Relaxed structures from a DFT study of F on O's site next to interstitial F in HfO2 (P21/c)

They can include metastable forms and reference structures, such as a clean host or a free molecule. Learned potentials proposed many of the starting structures, and made any amorphous part.

A periodic cell (F2Hf48O95), relaxed in HSE06:
145
Lattice="-4.2463 10.3485 -5.2284 4.2463 10.3485 5.2284 11.134 -5.1742 -5.2284" pbc="T T T"
Hf 7.754 7.551 -9.039
O 6.341 6.46 -7.93
O 6.679 3.943 -7.697
O 6.716 9.089 -7.742
F 8.894 6.312 -7.452
O 3.425 6.871 -7.051
O 8.529 1.711 -7.041
Hf -0.02 7.975 -6.76
Hf 5.11 2.807 -6.75
Hf 5.138 7.982 -6.742
Hf 7.341 0.214 -6.313
Hf 2.22 5.394 -6.314
Hf 2.207 10.554 -6.313
Hf 7.354 10.561 -6.318
Hf 7.343 5.368 -6.212
O 9.167 9.613 -6.084
O 9.059 -0.877 -6.027
O 3.918 4.286 -6.014
O 9.034 4.258 -5.95
O -1.216 9.448 -6.027
O 3.911 9.455 -6.027
F 7.959 7.475 -5.822
O 10.88 -3.844 -5.366
O 0.641 11.681 -5.353
O 5.775 1.335 -5.342
O 10.897 1.319 -5.342
O 0.638 6.512 -5.346
O 5.703 6.474 -5.331
O 10.844 6.493 -5.341
O 5.778 11.685 -5.336
O 10.913 11.704 -5.331
O 6.243 3.84 -5.119
O 1.094 9.029 -5.102
O 6.195 9.058 -5.11
O -2.128 11.318 -4.594
O 8.072 0.847 -4.416
O 2.942 6.054 -4.425
O 2.955 11.23 -4.435
O 8.081 11.21 -4.417
O 7.957 5.781 -4.19
Hf 9.797 -0.212 -4.137
Hf 9.791 4.915 -4.082
Hf 4.669 4.975 -4.128
Hf 4.668 10.13 -4.134
Hf -0.476 10.161 -4.15
Hf 9.813 10.16 -4.14
Hf 9.816 15.311 -4.125
Hf 6.958 7.536 -3.767
Hf 6.905 2.362 -3.691
Hf 12.027 2.369 -3.695
Hf 12.012 7.537 -3.698
Hf 1.763 7.555 -3.698
Hf 1.783 12.715 -3.705
Hf 6.902 12.723 -3.7
Hf 12.032 12.739 -3.69
O 8.64 -1.721 -3.405
O 8.673 3.345 -3.409
O 3.477 3.482 -3.401
O 3.475 8.644 -3.403
O 8.66 8.62 -3.443
O -1.66 8.687 -3.384
O 3.486 13.826 -3.409
O 8.627 13.816 -3.415
O -1.693 13.773 -3.334
O 5.328 1.248 -2.734
O 10.465 1.238 -2.717
O 0.195 6.44 -2.728
O 5.332 6.438 -2.727
O 10.452 6.424 -2.715
O 0.245 11.616 -2.736
O 5.328 11.609 -2.732
O 10.461 11.618 -2.727
O 5.337 16.779 -2.728
O 5.802 -1.266 -2.497
O 0.672 3.925 -2.51
O 5.803 3.91 -2.494
O 10.937 3.914 -2.48
O 0.665 9.095 -2.49
O 5.815 9.088 -2.518
O 10.942 9.099 -2.496
O 0.636 14.247 -2.467
O 5.809 14.269 -2.501
O 2.536 1.682 -1.884
O 7.631 1.705 -1.798
O 12.754 1.748 -1.8
O 2.524 6.87 -1.815
O 7.628 6.938 -1.798
O 12.769 6.879 -1.824
O 2.529 12.058 -1.812
O 7.644 12.062 -1.824
O 2.518 17.22 -1.834
Hf -0.909 2.808 -1.557
Hf 4.229 2.797 -1.533
Hf 9.358 2.782 -1.509
Hf -0.894 7.984 -1.513
Hf 4.251 7.969 -1.541
Hf 9.361 7.977 -1.524
Hf -0.896 13.169 -1.489
Hf 4.234 13.156 -1.529
Hf 1.336 0.217 -1.135
Hf 1.335 5.394 -1.095
Hf 6.47 5.406 -1.104
Hf 11.593 5.387 -1.071
Hf 1.33 10.564 -1.093
Hf 6.462 10.56 -1.105
Hf 1.331 15.747 -1.082
O 3.013 4.248 -0.756
O 8.187 4.309 -0.816
O 13.315 4.305 -0.781
O 3.045 9.467 -0.806
O 8.193 9.491 -0.817
O 3.039 14.65 -0.797
O 4.874 6.489 -0.109
O 10.029 6.509 -0.106
O 4.889 11.676 -0.126
O 0.232 3.83 0.092
O 5.352 3.847 0.131
O 10.496 3.851 0.124
O 0.243 9.007 0.122
O 5.365 9.011 0.099
O 10.494 9.017 0.12
O 0.243 14.175 0.117
O 5.356 14.198 0.106
O 0.246 19.387 0.125
O 2.067 6.031 0.812
O 7.208 6.054 0.785
O 12.355 6.061 0.806
O 2.062 11.225 0.79
O 7.21 11.231 0.771
O 2.082 16.421 0.796
Hf 3.775 4.936 1.106
Hf 8.922 4.965 1.085
Hf 3.786 10.128 1.066
Hf 8.917 10.133 1.08
Hf 3.792 15.314 1.081
Hf 6.012 7.536 1.516
Hf 11.156 7.549 1.537
Hf 6.025 12.719 1.505
O 2.605 8.638 1.815
O 7.727 8.641 1.808
O 2.595 13.817 1.807
O 4.443 6.416 2.501
O 4.443 11.606 2.477
O 4.917 9.079 2.709
Hf 3.349 7.982 3.704

A periodic cell (F2Hf48O95, charge -1, net moment 1 μB), relaxed in HSE06:
145
Lattice="-4.2463 10.3485 -5.2284 4.2463 10.3485 5.2284 11.134 -5.1742 -5.2284" pbc="T T T"
Hf 7.784 7.56 -9.019
O 6.341 6.461 -7.926
O 6.678 3.945 -7.695
O 6.725 9.084 -7.74
F 8.883 6.316 -7.429
O 8.534 1.701 -7.043
O 3.425 6.869 -7.048
Hf 5.112 2.807 -6.751
Hf -0.022 7.972 -6.761
Hf 5.148 7.976 -6.736
Hf 7.343 0.212 -6.317
Hf 2.219 5.393 -6.308
Hf 7.383 10.546 -6.314
Hf 2.209 10.55 -6.317
Hf 7.341 5.368 -6.197
O 9.172 9.586 -6.071
O 9.06 -0.884 -6.024
O 3.911 4.281 -6.01
O -1.216 9.444 -6.029
O 3.91 9.446 -6.03
O 9.012 4.237 -5.938
F 7.875 7.448 -5.792
O 10.887 -3.84 -5.361
O 0.645 11.677 -5.359
O 5.777 1.329 -5.346
O 10.895 1.311 -5.344
O 10.702 6.433 -5.266
O 0.635 6.515 -5.345
O 5.668 6.461 -5.324
O 5.784 11.682 -5.34
O 10.916 11.717 -5.331
O 6.231 3.83 -5.119
O 1.097 9.027 -5.105
O 6.186 9.059 -5.102
O -2.127 11.308 -4.584
O 2.966 11.232 -4.462
O 8.071 0.836 -4.417
O 2.931 6.05 -4.413
O 8.084 11.215 -4.419
O 7.921 5.752 -4.159
Hf 9.803 -0.217 -4.135
Hf 9.784 4.914 -4.067
Hf 4.664 4.974 -4.123
Hf 4.668 10.133 -4.135
Hf 9.808 10.144 -4.143
Hf -0.47 10.151 -4.146
Hf 9.825 15.318 -4.122
Hf 6.949 7.527 -3.761
Hf 6.906 2.357 -3.693
Hf 12.025 2.367 -3.7
Hf 11.998 7.543 -3.725
Hf 1.757 7.563 -3.688
Hf 1.798 12.716 -3.713
Hf 6.907 12.724 -3.706
Hf 12.031 12.735 -3.688
O 8.643 -1.722 -3.399
O 8.671 3.318 -3.405
O 3.475 3.474 -3.401
O 3.472 8.646 -3.403
O 8.647 8.613 -3.431
O -1.668 8.689 -3.379
O -1.651 13.766 -3.355
O 3.507 13.827 -3.432
O 8.63 13.821 -3.415
O 0.238 11.617 -2.759
O 5.327 1.244 -2.738
O 10.471 1.232 -2.72
O 0.195 6.437 -2.727
O 5.322 6.435 -2.718
O 10.446 6.424 -2.685
O 5.35 11.609 -2.74
O 10.463 11.618 -2.727
O 5.337 16.78 -2.725
O 5.801 -1.27 -2.499
O 0.671 3.922 -2.507
O 5.802 3.906 -2.498
O 10.938 3.91 -2.473
O 0.653 9.108 -2.49
O 5.808 9.09 -2.51
O 10.935 9.095 -2.491
O 0.699 14.265 -2.5
O 5.818 14.274 -2.504
O 2.534 1.683 -1.878
O 2.602 12.024 -1.881
O 7.63 1.7 -1.799
O 12.759 1.745 -1.799
O 2.515 6.88 -1.806
O 7.622 6.942 -1.786
O 12.774 6.875 -1.833
O 7.65 12.061 -1.825
O 2.52 17.22 -1.837
Hf -0.912 2.801 -1.558
Hf 4.232 2.796 -1.532
Hf 9.36 2.774 -1.509
Hf -0.89 7.994 -1.506
Hf 4.235 7.988 -1.53
Hf 9.361 7.973 -1.522
Hf -0.794 13.119 -1.482
Hf 4.238 13.154 -1.545
Hf 1.334 0.217 -1.13
Hf 1.335 5.393 -1.092
Hf 6.465 5.407 -1.106
Hf 11.596 5.392 -1.073
Hf 1.293 10.644 -1.066
Hf 6.462 10.562 -1.106
Hf 1.329 15.743 -1.082
O 3.022 4.257 -0.768
O 8.194 4.315 -0.826
O 13.319 4.308 -0.78
O 3.044 9.489 -0.804
O 8.192 9.494 -0.815
O 3.044 14.646 -0.8
O 4.876 6.498 -0.107
O 10.033 6.511 -0.095
O 4.894 11.682 -0.127
O 0.241 3.828 0.099
O 5.36 3.847 0.112
O 10.5 3.852 0.123
O 0.231 8.993 0.128
O 5.368 9.015 0.105
O 10.494 9.014 0.122
O 0.253 14.23 0.143
O 5.36 14.201 0.111
O 0.249 19.393 0.129
O 2.067 6.027 0.814
O 7.208 6.053 0.785
O 12.361 6.067 0.805
O 2.05 11.222 0.804
O 7.211 11.232 0.773
O 2.093 16.431 0.791
Hf 3.781 4.928 1.109
Hf 8.929 4.97 1.079
Hf 3.776 10.128 1.057
Hf 8.917 10.131 1.077
Hf 3.79 15.311 1.08
Hf 6.009 7.535 1.516
Hf 11.16 7.549 1.542
Hf 6.021 12.719 1.505
O 2.604 8.636 1.815
O 7.727 8.64 1.805
O 2.594 13.818 1.805
O 4.439 6.421 2.504
O 4.442 11.605 2.477
O 4.917 9.079 2.712
Hf 3.351 7.983 3.706

A periodic cell (F2Hf48O95), relaxed in DD-r2SCAN (22% exact exchange):
145
Lattice="-4.2408 10.328 -5.2028 4.2408 10.328 5.2028 11.0645 -5.164 -5.2028" pbc="T T T"
Hf 7.688 7.537 -8.994
O 6.284 6.446 -7.881
O 6.632 3.938 -7.661
O 6.671 9.069 -7.703
F 8.827 6.289 -7.422
O 8.455 1.725 -6.987
O 3.374 6.878 -6.996
Hf 5.067 2.798 -6.713
Hf -0.04 7.956 -6.724
Hf 5.095 7.965 -6.706
Hf 7.286 0.212 -6.279
Hf 2.189 5.381 -6.28
Hf 2.176 10.532 -6.278
Hf 7.299 10.536 -6.282
Hf 7.293 5.355 -6.183
O 9.113 9.61 -6.063
O 9.01 -0.855 -6.011
O 3.897 4.3 -6
O -1.215 9.445 -6.012
O 3.889 9.458 -6.013
O 8.982 4.261 -5.925
F 7.941 7.461 -5.791
O 10.803 -3.835 -5.333
O 5.726 1.335 -5.307
O 10.822 1.319 -5.307
O 0.614 6.501 -5.311
O 5.667 6.469 -5.3
O 10.767 6.477 -5.306
O 0.616 11.662 -5.319
O 5.728 11.664 -5.301
O 10.838 11.682 -5.297
O 6.203 3.831 -5.095
O 1.079 9.011 -5.078
O 6.158 9.038 -5.087
O -2.139 11.286 -4.567
O 8.007 0.827 -4.373
O 2.905 6.026 -4.385
O 2.913 11.19 -4.393
O 8.015 11.169 -4.373
O 7.898 5.766 -4.156
Hf 9.74 -0.209 -4.113
Hf 9.731 4.909 -4.057
Hf 4.637 4.969 -4.106
Hf -0.486 10.146 -4.126
Hf 4.635 10.115 -4.111
Hf 9.755 10.143 -4.114
Hf 9.758 15.283 -4.102
Hf 6.859 2.362 -3.67
Hf 11.956 2.368 -3.673
Hf 1.742 7.544 -3.677
Hf 6.914 7.527 -3.743
Hf 11.94 7.525 -3.677
Hf 1.759 12.695 -3.682
Hf 6.857 12.701 -3.678
Hf 11.961 12.717 -3.669
O 8.604 -1.739 -3.404
O 8.632 3.324 -3.403
O 3.464 3.458 -3.401
O 3.461 8.609 -3.4
O 8.622 8.587 -3.433
O -1.654 8.659 -3.376
O 3.472 13.78 -3.406
O 8.59 13.768 -3.413
O -1.688 13.731 -3.323
O 5.289 1.244 -2.712
O 10.4 1.232 -2.694
O 0.179 6.426 -2.707
O 5.293 6.424 -2.707
O 10.387 6.41 -2.692
O 0.228 11.592 -2.713
O 5.289 11.584 -2.71
O 10.396 11.594 -2.704
O 5.297 16.744 -2.707
O 5.772 -1.261 -2.485
O 0.668 3.919 -2.5
O 5.772 3.905 -2.483
O 10.882 3.908 -2.469
O 0.66 9.079 -2.478
O 5.787 9.071 -2.508
O 10.888 9.084 -2.485
O 0.627 14.217 -2.456
O 5.78 14.243 -2.491
O 2.506 1.697 -1.861
O 7.575 1.723 -1.768
O 12.673 1.763 -1.769
O 2.494 6.873 -1.788
O 7.574 6.941 -1.769
O 12.687 6.885 -1.794
O 2.498 12.053 -1.783
O 7.588 12.059 -1.793
O 2.486 17.202 -1.806
Hf -0.908 2.799 -1.546
Hf 4.206 2.788 -1.522
Hf 9.309 2.773 -1.497
Hf 4.228 7.949 -1.531
Hf -0.893 7.965 -1.5
Hf 9.313 7.959 -1.511
Hf -0.912 13.133 -1.474
Hf 4.21 13.126 -1.518
Hf 1.324 0.214 -1.131
Hf 1.322 5.381 -1.086
Hf 6.434 5.391 -1.096
Hf 11.532 5.373 -1.062
Hf 1.318 10.54 -1.084
Hf 6.427 10.535 -1.097
Hf 1.316 15.709 -1.075
O 3.006 4.254 -0.762
O 8.159 4.32 -0.826
O 13.262 4.315 -0.791
O 3.04 9.466 -0.815
O 8.166 9.492 -0.826
O 3.033 14.638 -0.806
O 4.842 6.477 -0.101
O 9.974 6.498 -0.096
O 4.859 11.655 -0.118
O 0.236 3.821 0.089
O 5.333 3.839 0.129
O 10.451 3.841 0.122
O 0.248 8.988 0.122
O 5.346 8.991 0.096
O 10.45 8.997 0.118
O 0.243 14.142 0.115
O 5.336 14.169 0.103
O 0.252 19.347 0.122
O 2.045 6.001 0.828
O 7.162 6.023 0.8
O 12.284 6.029 0.824
O 2.04 11.184 0.806
O 7.164 11.19 0.786
O 2.061 16.371 0.811
Hf 3.76 4.928 1.107
Hf 8.884 4.958 1.084
Hf 3.772 10.111 1.064
Hf 8.878 10.117 1.079
Hf 3.777 15.287 1.079
Hf 5.986 7.523 1.511
Hf 11.105 7.537 1.532
Hf 5.998 12.698 1.498
O 2.61 8.602 1.793
O 7.708 8.605 1.784
O 2.6 13.772 1.785
O 4.421 6.401 2.497
O 4.421 11.582 2.472
O 4.906 9.062 2.692
Hf 3.345 7.963 3.69

A periodic cell (F2Hf48O95, charge -1, net moment 1 μB), relaxed in DD-r2SCAN (22% exact exchange):
145
Lattice="-4.2408 10.328 -5.2028 4.2408 10.328 5.2028 11.0645 -5.164 -5.2028" pbc="T T T"
Hf 7.721 7.546 -8.972
O 6.284 6.448 -7.876
O 6.63 3.94 -7.657
O 6.679 9.063 -7.699
F 8.817 6.295 -7.398
O 8.459 1.715 -6.988
O 3.374 6.876 -6.992
Hf 5.069 2.799 -6.713
Hf -0.043 7.951 -6.725
Hf 5.104 7.959 -6.7
Hf 7.287 0.209 -6.28
Hf 2.187 5.381 -6.274
Hf 2.177 10.528 -6.283
Hf 7.328 10.52 -6.278
Hf 7.29 5.357 -6.165
O 9.01 -0.864 -6.005
O 3.889 4.296 -5.996
O -1.217 9.442 -6.016
O 3.888 9.449 -6.016
O 9.118 9.585 -6.048
O 8.957 4.24 -5.91
F 7.854 7.429 -5.752
O 10.81 -3.831 -5.326
O 5.726 1.329 -5.31
O 10.818 1.311 -5.308
O 0.61 6.504 -5.31
O 5.631 6.456 -5.291
O 0.619 11.658 -5.328
O 5.732 11.661 -5.304
O 10.839 11.695 -5.295
O 10.631 6.413 -5.229
O 6.19 3.822 -5.094
O 1.081 9.008 -5.081
O 6.149 9.038 -5.079
O -2.139 11.272 -4.556
O 8.004 0.814 -4.371
O 2.893 6.023 -4.373
O 2.924 11.191 -4.421
O 8.016 11.173 -4.373
Hf 9.745 -0.214 -4.109
Hf 4.631 4.968 -4.1
O 7.859 5.733 -4.117
Hf -0.481 10.135 -4.125
Hf 4.635 10.117 -4.113
Hf 9.749 10.128 -4.117
Hf 9.767 15.291 -4.097
Hf 9.72 4.906 -4.037
Hf 6.859 2.357 -3.672
Hf 11.952 2.366 -3.677
Hf 6.904 7.519 -3.736
Hf 11.923 7.532 -3.697
Hf 1.735 7.552 -3.666
Hf 1.774 12.695 -3.693
Hf 6.861 12.703 -3.683
Hf 11.959 12.713 -3.666
O 8.606 -1.74 -3.397
O 8.631 3.292 -3.4
O 3.462 3.449 -3.402
O 3.457 8.613 -3.399
O 8.609 8.581 -3.42
O -1.662 8.661 -3.37
O -1.644 13.725 -3.353
O 3.492 13.78 -3.43
O 8.593 13.773 -3.412
O 5.286 1.24 -2.716
O 10.405 1.225 -2.695
O 0.178 6.424 -2.704
O 5.282 6.422 -2.698
O 10.381 6.409 -2.66
O 0.224 11.587 -2.743
O 5.31 11.584 -2.718
O 10.397 11.594 -2.703
O 5.296 16.744 -2.703
O 5.769 -1.266 -2.487
O 0.666 3.916 -2.497
O 5.771 3.901 -2.489
O 10.881 3.904 -2.46
O 0.647 9.09 -2.477
O 5.779 9.072 -2.501
O 10.88 9.079 -2.475
O 0.691 14.239 -2.491
O 5.788 14.248 -2.492
O 2.501 1.699 -1.854
O 2.574 12.011 -1.858
O 7.57 1.72 -1.768
O 12.676 1.762 -1.768
O 2.484 6.884 -1.779
O 7.565 6.949 -1.755
O 12.691 6.88 -1.802
O 7.592 12.06 -1.792
O 2.487 17.2 -1.81
Hf -0.911 2.794 -1.545
Hf 4.207 2.788 -1.523
Hf 9.31 2.764 -1.496
Hf -0.89 7.976 -1.492
Hf 4.21 7.97 -1.52
Hf 9.311 7.955 -1.505
Hf -0.806 13.079 -1.47
Hf 4.214 13.125 -1.534
Hf 1.321 0.215 -1.126
Hf 1.322 5.38 -1.083
Hf 6.429 5.392 -1.099
Hf 11.534 5.377 -1.062
Hf 6.426 10.538 -1.098
Hf 1.277 10.622 -1.062
Hf 1.312 15.705 -1.075
O 3.016 4.267 -0.778
O 8.166 4.327 -0.838
O 13.265 4.319 -0.788
O 3.031 9.484 -0.81
O 8.164 9.496 -0.823
O 3.035 14.631 -0.807
O 4.845 6.488 -0.099
O 9.977 6.5 -0.083
O 4.863 11.661 -0.12
O 0.245 3.819 0.097
O 5.34 3.839 0.108
O 10.454 3.842 0.123
O 0.235 8.975 0.129
O 5.344 8.997 0.101
O 10.448 8.994 0.123
O 0.255 14.197 0.148
O 5.339 14.172 0.108
O 0.255 19.353 0.126
O 2.045 6 0.829
O 7.161 6.021 0.8
O 12.289 6.034 0.825
O 2.032 11.196 0.811
O 7.163 11.189 0.79
O 2.072 16.383 0.806
Hf 3.767 4.921 1.109
Hf 8.888 4.963 1.079
Hf 3.758 10.112 1.054
Hf 8.876 10.114 1.078
Hf 3.774 15.284 1.08
Hf 5.98 7.522 1.511
Hf 11.108 7.537 1.538
Hf 5.993 12.697 1.499
O 2.604 8.606 1.797
O 7.707 8.602 1.781
O 2.595 13.777 1.788
O 4.415 6.408 2.5
O 4.418 11.581 2.471
O 4.905 9.063 2.695
Hf 3.346 7.965 3.693

A periodic cell (F2Hf48O95), relaxed in r2SCAN:
145
Lattice="-4.2421 10.3633 -5.2226 4.2421 10.3633 5.2226 11.0983 -5.1817 -5.2226" pbc="T T T"
Hf 7.717 7.557 -9.029
O 6.307 6.468 -7.914
O 6.662 3.952 -7.687
O 6.701 9.101 -7.73
F 8.862 6.305 -7.449
O 8.487 1.73 -7.012
O 3.395 6.902 -7.02
Hf 5.091 2.813 -6.737
Hf -0.027 7.988 -6.747
Hf 5.118 7.997 -6.729
Hf 7.311 0.217 -6.305
Hf 2.203 5.404 -6.306
Hf 2.189 10.573 -6.304
Hf 7.323 10.578 -6.308
Hf 7.319 5.377 -6.206
O 9.14 9.642 -6.088
O 9.038 -0.858 -6.036
O 3.914 4.315 -6.025
O -1.21 9.478 -6.039
O 3.905 9.49 -6.037
O 9.009 4.272 -5.947
F 7.966 7.486 -5.813
O 10.832 -3.848 -5.357
O 5.744 1.341 -5.33
O 10.852 1.324 -5.33
O 0.62 6.525 -5.333
O 5.684 6.491 -5.321
O 10.798 6.499 -5.329
O 0.623 11.703 -5.343
O 5.746 11.704 -5.323
O 10.868 11.723 -5.32
O 6.23 3.844 -5.112
O 1.092 9.042 -5.094
O 6.183 9.069 -5.103
O -2.136 11.324 -4.583
O 8.035 0.83 -4.388
O 2.919 6.046 -4.399
O 2.929 11.228 -4.408
O 8.042 11.208 -4.389
O 7.926 5.786 -4.168
Hf 9.77 -0.215 -4.126
Hf 9.762 4.922 -4.07
Hf 4.656 4.982 -4.119
Hf 4.653 10.145 -4.124
Hf -0.479 10.176 -4.14
Hf 9.785 10.173 -4.128
Hf 9.789 15.331 -4.115
Hf 6.935 7.55 -3.758
Hf 6.879 2.365 -3.685
Hf 11.988 2.371 -3.689
Hf 11.972 7.545 -3.693
Hf 1.75 7.565 -3.692
Hf 1.768 12.733 -3.699
Hf 6.876 12.74 -3.694
Hf 11.993 12.756 -3.684
O 8.626 -1.744 -3.418
O 8.655 3.335 -3.416
O 3.477 3.469 -3.417
O 3.473 8.639 -3.415
O 8.644 8.619 -3.447
O -1.654 8.688 -3.391
O 3.484 13.828 -3.42
O 8.613 13.815 -3.428
O -1.688 13.778 -3.339
O 5.302 1.247 -2.725
O 10.425 1.236 -2.707
O 0.18 6.447 -2.72
O 5.307 6.447 -2.719
O 10.412 6.432 -2.705
O 0.233 11.63 -2.728
O 5.302 11.623 -2.723
O 10.42 11.634 -2.717
O 5.31 16.801 -2.719
O 5.793 -1.266 -2.492
O 0.677 3.933 -2.507
O 5.793 3.919 -2.49
O 10.915 3.922 -2.476
O 0.669 9.11 -2.485
O 5.808 9.103 -2.515
O 10.921 9.116 -2.492
O 0.635 14.265 -2.462
O 5.801 14.292 -2.498
O 2.516 1.704 -1.866
O 7.597 1.729 -1.773
O 12.707 1.769 -1.775
O 2.504 6.898 -1.792
O 12.721 6.909 -1.799
O 7.597 6.964 -1.774
O 2.509 12.094 -1.787
O 7.61 12.1 -1.799
O 2.496 17.261 -1.811
Hf -0.907 2.814 -1.551
Hf 4.22 2.804 -1.527
Hf 9.334 2.788 -1.501
Hf -0.89 7.996 -1.504
Hf 4.242 7.981 -1.534
Hf 9.339 7.991 -1.514
Hf -0.909 13.182 -1.48
Hf 4.224 13.177 -1.522
Hf 1.327 0.221 -1.137
Hf 1.326 5.404 -1.092
Hf 6.449 5.415 -1.101
Hf 11.558 5.396 -1.068
Hf 1.322 10.581 -1.09
Hf 6.442 10.576 -1.103
Hf 1.32 15.768 -1.081
O 3.013 4.27 -0.768
O 8.177 4.334 -0.829
O 13.291 4.33 -0.797
O 3.047 9.498 -0.821
O 8.184 9.524 -0.831
O 3.04 14.688 -0.811
O 4.85 6.5 -0.103
O 9.994 6.521 -0.098
O 4.868 11.696 -0.121
O 0.24 3.833 0.092
O 5.348 3.852 0.132
O 10.479 3.854 0.125
O 0.252 9.018 0.124
O 5.361 9.021 0.098
O 10.477 9.028 0.121
O 0.246 14.19 0.118
O 5.352 14.217 0.105
O 0.255 19.413 0.125
O 2.051 6.021 0.833
O 7.179 6.044 0.805
O 12.313 6.051 0.829
O 2.046 11.223 0.811
O 7.181 11.228 0.792
O 2.066 16.427 0.816
Hf 3.768 4.939 1.113
Hf 8.904 4.97 1.09
Hf 3.78 10.14 1.07
Hf 8.898 10.146 1.085
Hf 3.786 15.335 1.085
Hf 5.995 7.544 1.515
Hf 11.126 7.558 1.536
Hf 6.008 12.737 1.502
O 2.611 8.631 1.797
O 7.721 8.634 1.789
O 2.601 13.819 1.789
O 4.424 6.422 2.504
O 4.424 11.621 2.478
O 4.916 9.093 2.705
Hf 3.349 7.996 3.705

A periodic cell (F2Hf48O95, charge -1, net moment 1 μB), relaxed in r2SCAN:
145
Lattice="-4.2421 10.3633 -5.2226 4.2421 10.3633 5.2226 11.0983 -5.1817 -5.2226" pbc="T T T"
Hf 7.744 7.565 -9.01
O 6.307 6.47 -7.908
O 6.661 3.955 -7.684
O 6.708 9.096 -7.726
F 8.851 6.308 -7.429
O 8.49 1.722 -7.012
O 3.394 6.901 -7.016
Hf 5.092 2.813 -6.737
Hf -0.03 7.985 -6.747
Hf 5.127 7.991 -6.724
Hf 7.311 0.215 -6.307
Hf 2.2 5.403 -6.3
Hf 2.19 10.569 -6.307
Hf 7.347 10.565 -6.305
Hf 7.317 5.378 -6.189
O 9.142 9.619 -6.077
O 9.038 -0.866 -6.032
O 3.907 4.312 -6.022
O -1.21 9.476 -6.04
O 3.905 9.483 -6.041
O 8.99 4.255 -5.935
F 7.897 7.457 -5.775
O 10.837 -3.846 -5.35
O 5.744 1.335 -5.332
O 10.849 1.316 -5.33
O 10.673 6.448 -5.262
O 0.617 6.527 -5.331
O 5.653 6.48 -5.314
O 0.625 11.699 -5.348
O 5.749 11.702 -5.326
O 10.868 11.735 -5.318
O 6.218 3.835 -5.111
O 1.095 9.04 -5.097
O 6.175 9.069 -5.097
O -2.135 11.313 -4.573
O 8.032 0.818 -4.387
O 2.909 6.042 -4.387
O 2.936 11.226 -4.429
O 8.043 11.211 -4.39
Hf 9.775 -0.219 -4.124
Hf 9.757 4.921 -4.056
Hf 4.651 4.981 -4.114
O 7.89 5.754 -4.132
Hf 4.653 10.145 -4.125
Hf -0.474 10.167 -4.135
Hf 9.78 10.159 -4.13
Hf 9.797 15.338 -4.11
Hf 6.928 7.54 -3.752
Hf 6.88 2.361 -3.687
Hf 11.985 2.369 -3.692
Hf 1.743 7.572 -3.683
Hf 11.955 7.551 -3.714
Hf 1.781 12.734 -3.706
Hf 6.88 12.741 -3.699
Hf 11.99 12.753 -3.682
O 8.628 -1.746 -3.412
O 8.654 3.309 -3.414
O 3.475 3.461 -3.418
O 3.47 8.639 -3.415
O 8.631 8.612 -3.434
O -1.661 8.69 -3.386
O -1.649 13.77 -3.365
O 3.503 13.827 -3.442
O 8.617 13.819 -3.427
O 5.3 1.244 -2.728
O 10.429 1.23 -2.708
O 0.179 6.445 -2.717
O 5.296 6.443 -2.71
O 10.404 6.433 -2.676
O 0.226 11.631 -2.746
O 5.32 11.622 -2.731
O 10.421 11.633 -2.717
O 5.309 16.801 -2.715
O 5.791 -1.269 -2.494
O 0.675 3.931 -2.504
O 5.792 3.915 -2.495
O 10.915 3.919 -2.469
O 0.659 9.12 -2.485
O 5.802 9.103 -2.509
O 10.914 9.112 -2.486
O 0.692 14.28 -2.491
O 5.81 14.298 -2.5
O 2.513 1.706 -1.86
O 7.593 1.726 -1.771
O 12.71 1.768 -1.773
O 2.495 6.907 -1.783
O 12.725 6.903 -1.807
O 7.589 6.971 -1.76
O 2.568 12.068 -1.845
O 7.613 12.101 -1.798
O 2.497 17.261 -1.812
Hf -0.91 2.809 -1.551
Hf 4.221 2.803 -1.526
Hf 9.335 2.782 -1.5
Hf -0.887 8.005 -1.497
Hf 4.227 7.999 -1.524
Hf 9.337 7.988 -1.51
Hf -0.826 13.14 -1.479
Hf 4.226 13.175 -1.536
Hf 1.324 0.221 -1.132
Hf 1.325 5.403 -1.09
Hf 6.444 5.415 -1.103
Hf 11.56 5.401 -1.069
Hf 1.288 10.647 -1.065
Hf 6.439 10.579 -1.103
Hf 1.315 15.764 -1.081
O 3.023 4.281 -0.782
O 8.183 4.341 -0.84
O 13.294 4.333 -0.794
O 3.045 9.516 -0.819
O 8.182 9.529 -0.828
O 3.043 14.686 -0.812
O 4.852 6.508 -0.101
O 9.997 6.523 -0.087
O 4.869 11.702 -0.121
O 0.247 3.831 0.097
O 5.356 3.852 0.114
O 10.483 3.855 0.124
O 0.243 9.004 0.129
O 5.364 9.025 0.103
O 10.476 9.025 0.125
O 0.255 14.239 0.139
O 5.354 14.221 0.111
O 0.258 19.419 0.129
O 2.05 6.018 0.835
O 7.178 6.042 0.807
O 12.316 6.054 0.83
O 2.035 11.224 0.819
O 7.179 11.228 0.795
O 2.074 16.436 0.813
Hf 3.775 4.933 1.114
Hf 8.909 4.974 1.086
Hf 3.77 10.141 1.061
Hf 8.897 10.144 1.084
Hf 3.782 15.331 1.085
Hf 5.991 7.543 1.515
Hf 11.128 7.558 1.542
Hf 6.003 12.736 1.503
O 2.607 8.632 1.8
O 7.721 8.632 1.787
O 2.598 13.821 1.789
O 4.42 6.426 2.507
O 4.422 11.62 2.479
O 4.916 9.094 2.708
Hf 3.349 7.997 3.708
